Relaxed structures from a DFT study of Mn on Ga's site at the Ga core of the 30° Shockley partial in GaAs (F-43m)

They can include metastable forms and reference structures, such as a clean host or a free molecule. Learned potentials proposed many of the starting structures, and made any amorphous part.

The defect in the dipole's cell (As288Ga287Mn, net moment 4 μB), relaxed in r2SCAN:
576
Lattice="21.4436 -19.6645 0.9696 20.3312 19.6645 -0.8532 0 0 16.0337" pbc="T T T"
As 12.494 9.406 -0.358
Ga 28.723 10.226 -0.287
As 17.197 6.133 -0.181
Ga 26.46 6.935 -0.197
As 19.489 9.395 -0.165
As 26.427 9.387 -0.207
Ga 14.83 10.214 -0.235
Ga 21.806 10.207 -0.158
As 14.854 12.673 -0.213
Ga 24.115 13.477 -0.154
As 21.916 2.851 -0.062
Ga 17.263 3.683 -0.113
Ga 24.222 3.669 -0.083
As 24.153 6.121 -0.144
Ga 19.518 6.942 -0.147
As 21.805 12.662 -0.127
Ga 17.185 13.487 -0.139
As 17.25 15.944 -0.059
As 24.137 15.932 -0.082
Ga 19.581 16.777 -0.03
As 12.97 -0.456 0.142
Ga 15.215 0.414 0.056
Ga 22.029 0.399 0.059
Ga 12.988 -2.917 0.287
Ga 26.871 -2.86 0.255
As 29.296 -6.939 0.407
As 31.656 -3.583 0.414
Ga 10.73 -6.304 0.467
Ga 31.623 -6.064 0.501
As 10.758 -3.895 0.474
As 8.392 -7.005 0.593
Ga 6.1 -2.9 0.716
Ga 34.043 -2.828 0.816
As 6.14 -0.426 0.855
Ga 3.902 0.443 0.959
As 34.231 -0.401 1.122
As 41.228 -0.424 1.088
Ga 38.939 0.411 1.142
As 4.22 2.885 1.197
Ga 6.581 3.686 1.263
As 6.636 6.143 1.368
Ga 34.505 3.787 1.483
As 34.544 6.22 1.524
Ga 8.982 6.928 1.558
Ga 11.327 10.251 1.62
As 11.429 2.809 1.683
As 32.233 3.013 1.705
As 13.69 6.13 1.724
Ga 29.91 7 1.674
As 29.891 9.439 1.694
As 9.583 -0.621 1.761
Ga 13.745 3.675 1.8
As 27.624 6.134 1.799
Ga 16.019 6.946 1.808
As 16.001 9.401 1.784
As 22.962 9.388 1.843
Ga 18.327 10.213 1.837
Ga 25.272 10.201 1.805
As 25.263 12.653 1.832
As 18.435 2.857 1.916
As 25.385 2.854 1.925
Ga 20.748 3.671 1.928
Ga 27.682 3.677 1.865
As 20.681 6.123 1.866
Ga 22.994 6.935 1.859
As 18.339 12.669 1.867
Ga 20.659 13.487 1.888
Ga 25.523 0.401 2.031
As 20.71 15.943 1.967
Ga 23.026 16.774 1.951
As 16.279 -0.415 2.117
As 23.222 -0.42 2.061
As 30.094 -0.422 2.121
Ga 11.766 0.396 2.075
Ga 18.578 0.409 2.076
As 18.735 -16.789 2.192
Ga 21.045 -15.958 2.165
As 21.107 -13.503 2.244
As 21.046 -3.683 2.195
Ga 16.41 -2.867 2.218
Ga 23.359 -2.871 2.2
Ga 16.513 -12.652 2.301
Ga 23.426 -12.686 2.257
As 16.51 -10.206 2.33
As 23.448 -10.23 2.288
Ga 18.817 -9.397 2.287
Ga 25.772 -9.419 2.334
As 25.764 -6.964 2.311
As 18.792 -6.947 2.273
Ga 14.156 -6.156 2.35
Ga 21.104 -6.135 2.259
As 14.117 -3.703 2.306
As 28.052 -3.694 2.298
Mn 32.282 0.617 2.264
Ga 28.088 -6.146 2.384
Ga 9.556 -3.009 2.405
Ga 30.375 -2.842 2.351
As 30.448 -10.261 2.487
Ga 11.876 -9.438 2.463
As 11.862 -6.996 2.493
As 32.789 -6.939 2.54
Ga 7.234 -6.2 2.612
As 7.251 -3.756 2.665
Ga 7.494 0.415 2.742
Ga 35.132 -6.156 2.75
As 35.186 -3.701 2.825
Ga 37.537 -2.889 2.92
As 2.834 -0.425 2.969
Ga 0.55 0.42 3.025
As 37.763 -0.431 3.118
Ga 35.476 0.387 3.135
As 7.797 2.827 3.256
As 35.624 2.868 3.43
Ga 10.171 3.586 3.609
As 10.165 6.071 3.595
Ga 33.378 6.993 3.551
Ga 31.077 3.855 3.681
As 31.047 6.271 3.684
Ga 12.494 6.93 3.702
As 12.495 9.404 3.652
Ga 28.736 10.225 3.719
As 14.929 2.854 3.848
As 17.192 6.125 3.829
Ga 26.466 6.947 3.807
As 19.491 9.393 3.843
As 26.433 9.399 3.8
Ga 14.827 10.22 3.776
As 14.846 12.682 3.799
As 21.919 2.853 3.943
As 28.836 2.864 3.864
Ga 17.256 3.671 3.9
Ga 24.221 3.669 3.922
As 24.161 6.124 3.861
Ga 19.514 6.938 3.862
Ga 21.809 10.209 3.851
As 21.817 12.666 3.879
Ga 17.177 13.49 3.872
Ga 24.131 13.486 3.854
As 24.182 15.945 3.923
As 17.232 15.947 3.956
Ga 19.56 16.776 3.982
As 19.768 -0.418 4.071
As 26.597 -0.43 4.091
Ga 15.059 0.41 4.09
Ga 22.062 0.402 4.055
Ga 28.869 0.387 4.051
As 22.185 -16.783 4.163
Ga 17.586 -15.96 4.215
Ga 24.513 -15.953 4.178
As 17.578 -3.689 4.219
As 24.529 -3.697 4.229
Ga 19.88 -2.869 4.19
As 12.734 -0.435 4.198
As 17.642 -13.501 4.289
As 24.583 -13.499 4.265
Ga 19.951 -12.682 4.258
Ga 26.915 -12.688 4.331
As 19.965 -10.226 4.289
Ga 15.35 -9.409 4.347
Ga 22.281 -9.412 4.289
As 15.328 -6.961 4.339
As 22.264 -6.958 4.273
Ga 17.632 -6.14 4.279
Ga 24.584 -6.149 4.3
Ga 12.941 -2.884 4.299
Ga 26.847 -2.875 4.265
As 13.049 -10.236 4.434
As 26.948 -10.228 4.353
As 29.292 -6.943 4.416
As 31.644 -3.607 4.42
Ga 29.282 -9.414 4.464
Ga 10.671 -6.141 4.484
Ga 31.624 -6.085 4.512
As 10.638 -3.661 4.497
As 8.384 -6.991 4.602
Ga 6.17 -2.902 4.718
Ga 34.013 -2.845 4.817
As 6.418 -0.438 4.813
Ga 4.091 0.416 4.931
Ga 32.097 0.667 4.909
As 41.141 -0.423 5.111
As 34.288 -0.401 5.15
Ga 38.849 0.418 5.171
As 4.25 2.872 5.196
Ga 6.598 3.676 5.257
As 6.647 6.137 5.364
Ga 34.508 3.745 5.461
As 34.529 6.189 5.533
As 32.208 2.996 5.643
Ga 8.987 6.928 5.56
Ga 11.329 10.251 5.629
As 11.388 2.786 5.714
As 13.679 6.113 5.737
Ga 29.9 7.011 5.714
As 29.888 9.447 5.717
Ga 13.726 3.65 5.818
Ga 27.666 3.687 5.847
As 27.615 6.142 5.81
Ga 16.011 6.935 5.816
As 15.999 9.394 5.789
Ga 18.326 10.208 5.843
Ga 25.271 10.196 5.815
As 25.258 12.646 5.846
As 18.441 2.856 5.922
As 25.372 2.854 5.936
Ga 20.752 3.67 5.937
As 20.684 6.122 5.873
Ga 22.996 6.933 5.865
As 22.962 9.385 5.851
As 18.342 12.665 5.87
Ga 20.663 13.486 5.89
Ga 23.033 16.78 5.943
As 30.169 -0.376 6.026
Ga 18.596 0.407 6.048
As 20.717 15.943 5.962
As 16.304 -0.421 6.064
As 23.18 -0.426 6.094
Ga 25.465 0.4 6.079
As 18.716 -16.786 6.206
Ga 21.033 -15.956 6.177
As 21.038 -3.689 6.21
Ga 16.412 -2.872 6.212
Ga 23.349 -2.877 6.214
As 21.101 -13.501 6.255
Ga 16.5 -12.669 6.308
Ga 23.42 -12.678 6.268
As 16.501 -10.218 6.343
As 23.448 -10.223 6.297
Ga 18.81 -9.406 6.299
Ga 25.774 -9.411 6.345
As 18.785 -6.954 6.288
As 25.77 -6.954 6.32
Ga 14.161 -6.16 6.344
Ga 21.097 -6.142 6.272
As 14.12 -3.708 6.284
As 28.064 -3.671 6.305
Ga 30.391 -2.812 6.346
Ga 11.629 0.385 6.272
Ga 11.876 -9.442 6.438
As 11.865 -7.001 6.434
Ga 28.098 -6.132 6.393
As 30.451 -10.262 6.494
As 32.788 -6.939 6.554
Ga 7.228 -6.213 6.632
Ga 9.525 -3.008 6.622
As 7.227 -3.773 6.711
Ga 35.124 -6.137 6.762
As 35.162 -3.671 6.849
Ga 37.517 -2.874 6.934
As 2.867 -0.417 6.903
Ga 7.355 0.435 6.942
Ga 0.575 0.42 6.973
As 37.661 -0.411 7.156
As 9.519 -0.615 7.252
Ga 35.351 0.455 7.26
As 7.761 2.854 7.284
As 35.589 2.904 7.462
Ga 10.15 3.604 7.631
As 10.156 6.082 7.607
Ga 33.37 6.992 7.56
Ga 31.074 3.734 7.695
As 31.066 6.185 7.683
Ga 12.491 6.933 7.711
As 12.495 9.406 7.66
Ga 28.722 10.226 7.733
As 17.199 6.131 7.835
Ga 26.457 6.937 7.823
As 26.426 9.388 7.812
Ga 14.829 10.219 7.778
As 14.853 12.682 7.797
As 14.951 2.852 7.856
As 28.804 2.886 7.863
Ga 17.265 3.681 7.905
Ga 24.219 3.669 7.936
As 24.152 6.121 7.874
Ga 19.519 6.94 7.87
As 19.491 9.394 7.851
Ga 21.807 10.206 7.859
As 21.807 12.661 7.888
Ga 17.185 13.491 7.873
Ga 24.116 13.476 7.863
As 17.247 15.948 7.948
As 24.139 15.931 7.933
Ga 28.965 0.442 7.989
As 21.914 2.85 7.957
Ga 19.579 16.78 7.981
As 19.721 -0.417 8.093
As 26.677 -0.416 8.068
Ga 15.218 0.414 8.075
Ga 22.022 0.398 8.082
As 22.193 -16.785 8.16
Ga 17.573 -15.959 8.229
Ga 24.522 -15.956 8.175
As 17.561 -3.686 8.231
As 24.536 -3.689 8.237
Ga 19.866 -2.868 8.201
As 12.972 -0.456 8.16
As 17.634 -13.502 8.3
As 24.587 -13.501 8.264
Ga 19.946 -12.683 8.268
Ga 26.921 -12.697 8.333
As 19.966 -10.227 8.298
Ga 22.282 -9.411 8.299
As 15.311 -6.959 8.35
As 22.269 -6.956 8.282
Ga 17.618 -6.14 8.29
Ga 24.589 -6.143 8.308
Ga 12.989 -2.917 8.304
Ga 26.855 -2.865 8.272
As 13.027 -10.222 8.442
As 26.95 -10.233 8.359
Ga 15.336 -9.412 8.356
As 29.292 -6.941 8.425
As 31.638 -3.593 8.429
Ga 29.283 -9.414 8.471
Ga 10.73 -6.305 8.485
Ga 31.62 -6.074 8.52
As 10.758 -3.896 8.491
As 8.392 -7.005 8.612
Ga 6.101 -2.901 8.731
Ga 33.997 -2.804 8.859
As 6.142 -0.427 8.868
Ga 3.905 0.443 8.97
As 41.207 -0.42 9.09
Ga 38.91 0.413 9.137
As 4.222 2.885 9.213
As 34.142 -0.359 9.252
Ga 6.583 3.687 9.28
As 6.638 6.144 9.384
Ga 34.484 3.75 9.512
As 34.525 6.191 9.546
Ga 8.983 6.929 9.575
Ga 11.329 10.252 9.637
As 11.429 2.809 9.7
As 32.187 2.995 9.704
As 13.691 6.13 9.741
Ga 29.908 6.997 9.697
As 29.891 9.436 9.713
As 9.583 -0.621 9.778
Ga 13.745 3.674 9.818
As 27.622 6.135 9.82
Ga 16.02 6.945 9.822
As 16.002 9.401 9.795
Ga 25.272 10.201 9.825
As 18.437 2.856 9.935
As 25.383 2.854 9.947
Ga 20.75 3.67 9.95
Ga 27.679 3.679 9.893
As 20.682 6.123 9.885
Ga 22.995 6.935 9.879
As 22.962 9.388 9.861
Ga 18.327 10.213 9.851
As 18.34 12.67 9.879
As 25.263 12.652 9.85
Ga 20.66 13.487 9.901
As 30.036 -0.411 10.024
As 20.711 15.943 9.977
Ga 23.026 16.775 9.964
As 16.281 -0.415 10.136
As 23.216 -0.422 10.086
Ga 11.767 0.396 10.092
Ga 18.579 0.408 10.098
Ga 25.514 0.401 10.063
As 18.726 -16.789 10.206
Ga 21.039 -15.958 10.178
As 21.043 -3.687 10.214
Ga 16.41 -2.868 10.236
Ga 23.355 -2.873 10.221
As 21.104 -13.503 10.26
Ga 16.497 -12.669 10.321
Ga 23.425 -12.685 10.273
As 16.501 -10.219 10.347
As 23.448 -10.229 10.305
Ga 18.81 -9.406 10.305
As 18.788 -6.953 10.29
As 25.766 -6.96 10.328
Ga 21.1 -6.139 10.277
As 14.117 -3.704 10.323
As 28.051 -3.683 10.316
Ga 25.773 -9.416 10.351
Ga 14.156 -6.158 10.367
Ga 28.092 -6.139 10.403
Ga 9.556 -3.009 10.422
Ga 30.371 -2.827 10.359
Ga 32.169 0.654 10.407
As 30.45 -10.26 10.504
Ga 11.877 -9.442 10.481
As 11.862 -6.998 10.51
As 32.793 -6.937 10.557
Ga 7.233 -6.2 10.63
As 7.25 -3.755 10.683
Ga 35.135 -6.15 10.762
As 35.192 -3.692 10.837
Ga 7.493 0.415 10.758
Ga 37.547 -2.889 10.933
As 2.835 -0.425 10.975
Ga 0.552 0.422 11.024
As 37.79 -0.435 11.132
Ga 35.508 0.371 11.21
As 7.797 2.827 11.273
As 35.619 2.858 11.46
Ga 10.171 3.586 11.625
As 10.165 6.071 11.612
Ga 33.381 6.99 11.574
Ga 31.09 3.846 11.727
As 31.052 6.261 11.702
Ga 12.494 6.93 11.719
As 12.495 9.404 11.669
Ga 28.736 10.225 11.738
As 17.191 6.126 11.845
Ga 26.468 6.945 11.831
As 26.433 9.397 11.819
Ga 14.829 10.215 11.787
As 14.851 12.674 11.806
As 14.929 2.854 11.866
As 28.848 2.859 11.883
Ga 17.255 3.672 11.917
Ga 24.228 3.668 11.947
As 24.162 6.123 11.882
Ga 19.513 6.94 11.879
As 19.49 9.395 11.859
Ga 21.808 10.211 11.868
As 21.816 12.668 11.896
Ga 17.181 13.486 11.886
Ga 24.129 13.487 11.87
As 24.18 15.947 11.939
As 21.924 2.853 11.965
As 17.241 15.941 11.967
Ga 19.567 16.774 11.995
As 19.774 -0.417 12.094
As 26.638 -0.423 12.107
Ga 15.058 0.41 12.108
Ga 22.071 0.402 12.085
Ga 28.925 0.38 12.057
As 22.185 -16.782 12.174
Ga 17.579 -15.961 12.231
Ga 24.513 -15.952 12.192
As 17.579 -3.689 12.237
As 24.534 -3.692 12.248
Ga 19.881 -2.868 12.209
As 12.733 -0.435 12.215
As 17.64 -13.503 12.306
As 24.585 -13.497 12.28
Ga 19.95 -12.682 12.274
Ga 26.917 -12.685 12.347
As 19.966 -10.226 12.305
Ga 22.282 -9.41 12.306
As 22.266 -6.956 12.29
Ga 17.632 -6.141 12.296
Ga 24.587 -6.145 12.318
Ga 12.941 -2.884 12.315
Ga 26.853 -2.869 12.289
As 26.951 -10.224 12.369
Ga 15.35 -9.411 12.364
As 15.328 -6.962 12.355
As 29.3 -6.934 12.432
As 31.662 -3.584 12.431
As 13.05 -10.239 12.452
Ga 29.285 -9.407 12.48
Ga 10.671 -6.141 12.501
Ga 31.631 -6.067 12.524
As 10.637 -3.661 12.514
As 8.383 -6.992 12.619
Ga 6.168 -2.901 12.734
Ga 34.049 -2.847 12.849
As 6.414 -0.437 12.828
Ga 4.087 0.417 12.945
Ga 32.271 0.649 12.898
As 41.173 -0.426 13.118
As 34.407 -0.433 13.247
Ga 38.896 0.419 13.175
As 4.248 2.873 13.211
Ga 6.596 3.677 13.273
As 6.647 6.138 13.38
Ga 34.521 3.751 13.493
As 34.539 6.194 13.555
Ga 8.987 6.929 13.576
Ga 11.328 10.255 13.645
As 11.387 2.786 13.731
As 32.239 2.976 13.674
Ga 29.906 7.007 13.733
As 29.89 9.444 13.732
Ga 13.725 3.651 13.835
As 13.678 6.113 13.754
As 27.623 6.134 13.829
Ga 16.011 6.936 13.832
As 15.998 9.394 13.805
Ga 25.27 10.197 13.833
As 18.441 2.858 13.939
Ga 27.688 3.675 13.877
As 20.683 6.124 13.89
Ga 22.995 6.935 13.882
As 22.96 9.387 13.868
Ga 18.325 10.208 13.86
As 25.257 12.647 13.863
As 18.342 12.665 13.888
Ga 20.662 13.487 13.907
As 30.27 -0.348 14.024
As 25.389 2.853 13.959
Ga 20.752 3.671 13.954
As 20.716 15.943 13.98
Ga 23.032 16.781 13.961
As 16.304 -0.42 14.081
As 23.215 -0.42 14.117
Ga 18.595 0.409 14.066
Ga 25.514 0.4 14.107
As 18.723 -16.783 14.218
Ga 21.036 -15.953 14.19
As 21.044 -3.685 14.228
Ga 16.412 -2.872 14.228
Ga 23.356 -2.872 14.233
As 21.105 -13.498 14.269
Ga 16.507 -12.664 14.328
Ga 23.424 -12.675 14.283
As 23.452 -10.22 14.313
Ga 18.814 -9.402 14.316
As 18.789 -6.95 14.304
As 25.778 -6.947 14.336
Ga 21.101 -6.137 14.289
As 14.12 -3.707 14.301
As 28.084 -3.659 14.321
Ga 11.627 0.385 14.289
As 16.506 -10.214 14.36
Ga 25.778 -9.406 14.361
As 11.865 -7 14.45
Ga 14.162 -6.159 14.36
Ga 28.107 -6.121 14.409
Ga 30.415 -2.786 14.362
As 30.451 -10.261 14.509
Ga 11.877 -9.44 14.454
As 32.79 -6.934 14.568
Ga 7.227 -6.212 14.648
Ga 9.523 -3.008 14.639
As 7.224 -3.772 14.728
Ga 35.136 -6.163 14.776
As 35.193 -3.712 14.857
As 2.872 -0.417 14.923
Ga 37.538 -2.884 14.951
Ga 0.582 0.422 14.995
Ga 7.35 0.435 14.959
As 37.769 -0.426 15.17
As 9.516 -0.614 15.269
Ga 35.497 0.437 15.276
As 7.758 2.854 15.301
As 35.617 2.9 15.483
Ga 10.149 3.604 15.647
As 10.155 6.082 15.623
Ga 33.377 7.005 15.576
Ga 31.113 3.737 15.729
As 31.077 6.189 15.699
Ga 12.489 6.933 15.727
As 14.95 2.853 15.872
As 28.842 2.878 15.891
Ga 29.076 0.433 16.039
As 19.726 -0.415 16.106
As 26.75 -0.407 16.098
As 22.194 -16.783 16.177
Ga 17.587 -15.953 16.247
Ga 24.522 -15.955 16.191
As 17.563 -3.683 16.247
Ga 19.868 -2.866 16.216
As 17.647 -13.495 16.317
As 24.588 -13.5 16.281
Ga 19.955 -12.678 16.284
Ga 26.922 -12.696 16.349
As 19.972 -10.222 16.314
Ga 22.287 -9.406 16.315
As 22.275 -6.951 16.298
Ga 17.621 -6.136 16.306
Ga 24.595 -6.138 16.324
As 24.548 -3.682 16.253
As 26.952 -10.232 16.375
Ga 15.34 -9.406 16.372
As 15.314 -6.955 16.366
As 13.03 -10.212 16.458
Ga 29.285 -9.413 16.487
